Te4Sb3AsCl4 (Cm)

Te4Sb3AsCl4 was built from TeAsI (P21/m; itself a constructed crystal) by replacing 75% of the As by Sb in an ordered pattern, then replacing I by Cl.

Method
Our DFT code relaxed the cell in rVV10, with our DFT code's soft PAW datasets, plane waves to 420 eV, Gaussian smearing of 0.02 eV. That geometry also served for the hybrid DSH (VASP).

Computing times, on virtual CPUs of a shared AMD EPYC server
Method | k-points | One run
rVV10 (our DFT code) | 4×4×4 | 79 s on 1 CPU
r2SCAN+D3(BJ) (VASP) | 4×4×4 | not given
SCAN+rVV10 (VASP) | 4×4×4 | not given
DSH (VASP) | 2×2×2 | not given
One run is the wall time to compute the 12-atom cell from scratch, at fixed geometry with those k-points, plus any analysis of its bands, orbitals and charges, which differs between methods. One run of DSH (VASP) leaves out the run for its permittivity.

The DSH k-mesh misses a band edge, which was reached by a step of 0.09 eV along the rVV10 bands. Spin-orbit coupling is left out of the properties listed below, though the crystal holds Sb and Te. DSH is the doubly screened hybrid on PBE, with full exact exchange at short range, a share 1/ε∞ at long range, and a range that follows from the valence electrons' density. By the cell's electronic permittivity in r2SCAN, 1/ε∞ is 10.4%. The geometry comes from the rVV10 functional, which tends to make lattice constants too large, by up to about 3%.

Structure
The crystal is monoclinic (Cm). Its primitive cell in POSCAR format:
Te4Sb3AsCl4
1.0
-0.6115 4.1779 6.2926
-0.6115 -4.1779 6.2926
7.1495 -4.1779 0.4739
Sb As Te Cl
3 1 4 4
Direct
0.4964 0.5017 0.2531
0.0048 0.9933 0.2531
0.0084 0.0045 0.7538
0.5095 0.4801 0.7793
0.1939 0.5312 0.8948
0.676 0.0491 0.8948
0.3217 0.9658 0.1059
0.802 0.4707 0.0813
0.799 0.4661 0.583
0.2991 0.9659 0.583
0.7012 0.0319 0.4193
0.1881 0.5396 0.3985

Properties
Property | Method and value
Band gap (eV) | rVV10 gives 0.58, DSH gives 1.15
Formation energy (eV/atom) | rVV10 gives −0.493
Volume per atom (Å³) | rVV10 gives 31.53
Bulk modulus (GPa) | rVV10 gives 21

In rVV10 the gap is indirect; the valence edge is mainly Te p. LDA in the program VASP disagrees on the volume per atom, giving 28.73 Å³. Local-orbital LDA in the program CP2K disagrees on the volume per atom, giving 28.80 Å³. The hybrid HSE06+D3(BJ) in the program VASP has no result, as it relaxes the crystal to another structure. The hybrid HSE06+D3(BJ) in our DFT code has no result, as it relaxes the crystal to another structure.

Stability
At 0 K, rVV10 finds no imaginary vibration at the zone centre, though r2SCAN+D3(BJ) in the program VASP finds a vibration that is very soft or unstable.